Relaxed surfaces of TeY2Bi4O8 (Cmmm)

Miller indices refer to the conventional cell with roughly a = 7.7 Å, b = 19.1 Å, c = 3.9 Å. A slab's termination, or an adsorbate's site, needn't be the most stable one. Unless it was free, the lattice is the bulk crystal's, which may come from another functional.

A (010) slab (16 Bi, 32 O, 4 Te and 8 Y atoms), relaxed in r2SCAN+rVV10:
60
Lattice="7.6813 0 0 0 7.8041 0 0 0 33.8318" pbc="T T F"
Te 0 0 7.777
Bi 1.852 1.879 9.777
Bi 5.829 1.879 9.777
Bi 1.852 5.925 9.777
Bi 5.829 5.925 9.777
O 1.918 0 10.909
O 5.764 0 10.909
O 0 1.946 10.92
O 3.841 1.91 10.905
O 1.882 3.902 10.851
O 5.8 3.902 10.851
O 0 5.858 10.92
O 3.841 5.894 10.905
Y 3.841 3.902 12.154
Y 3.841 0 12.262
Y 0 3.902 12.295
Y 0 0 12.374
O 0 1.955 13.642
O 3.841 1.96 13.631
O 1.942 3.902 13.639
O 5.739 3.902 13.639
O 0 5.849 13.642
O 3.841 5.844 13.631
O 1.934 0 13.669
O 5.748 0 13.669
Bi 1.983 1.971 14.76
Bi 5.699 1.971 14.76
Bi 1.983 5.833 14.76
Bi 5.699 5.833 14.76
Te 3.841 0 16.91
Te 3.841 3.902 16.922
Bi 1.983 1.931 19.072
Bi 5.699 1.931 19.072
Bi 1.983 5.873 19.072
Bi 5.699 5.873 19.072
O 1.942 0 20.193
O 5.739 0 20.193
O 0 1.947 20.19
O 3.841 1.942 20.201
O 1.934 3.902 20.163
O 5.748 3.902 20.163
O 0 5.857 20.19
O 3.841 5.862 20.201
Y 0 0 21.537
Y 0 3.902 21.457
Y 3.841 3.902 21.569
Y 3.841 0 21.678
O 0 1.956 22.912
O 3.841 1.992 22.926
O 1.918 3.902 22.923
O 5.764 3.902 22.923
O 0 5.848 22.912
O 3.841 5.812 22.926
O 1.882 0 22.98
O 5.8 0 22.98
Bi 1.852 2.023 24.055
Bi 5.829 2.023 24.055
Bi 1.852 5.781 24.055
Bi 5.829 5.781 24.055
Te 0 3.902 26.055

A (010) slab (16 Bi, 32 O, 4 Te and 8 Y atoms), relaxed in r2SCAN+rVV10 with the first 22 atoms held:
60
Lattice="7.6813 0 0 0 7.8041 0 0 0 31.6875" pbc="T T F"
Y 3.841 0 12.225
Y 3.841 3.902 12.225
Y 0 0 12.341
Y 0 3.902 12.341
O 0 1.951 13.643
O 3.841 1.951 13.645
O 0 5.853 13.643
O 3.841 5.853 13.645
O 1.936 0 13.669
O 5.745 0 13.669
O 1.936 3.902 13.669
O 5.745 3.902 13.669
Bi 1.982 1.951 14.772
Bi 5.699 1.951 14.772
Bi 1.982 5.853 14.772
Bi 5.699 5.853 14.772
Te 3.841 0 16.916
Te 3.841 3.902 16.916
Bi 1.982 1.951 19.06
Bi 5.699 1.951 19.06
Bi 1.982 5.853 19.06
Bi 5.699 5.853 19.06
Te 0 0.563 7.408
Te 0 3.339 7.408
Bi 1.851 1.951 9.77
Bi 5.831 1.951 9.77
Bi 1.876 5.853 9.806
Bi 5.806 5.853 9.806
O 0 1.951 10.937
O 1.908 3.958 10.909
O 5.773 3.958 10.909
O 0 5.853 10.892
O 3.841 5.853 10.851
O 1.908 7.748 10.909
O 5.773 7.748 10.909
O 3.841 1.951 10.953
O 1.94 0 20.212
O 5.741 0 20.212
O 0 1.951 20.231
O 3.841 1.951 20.238
O 1.94 3.902 20.212
O 5.741 3.902 20.212
O 0 5.853 20.232
O 3.841 5.853 20.238
Y 0 0 21.468
Y 3.841 0 21.533
Y 0 3.902 21.468
Y 3.841 3.902 21.533
O 1.919 0 22.998
O 5.762 0 22.998
O 0 1.951 22.968
O 3.841 1.951 22.965
O 1.919 3.902 22.998
O 5.762 3.902 22.998
O 0 5.853 22.969
O 3.841 5.853 22.965
Bi 1.909 1.951 23.998
Bi 5.772 1.951 23.998
Bi 1.909 5.853 23.998
Bi 5.772 5.853 23.998
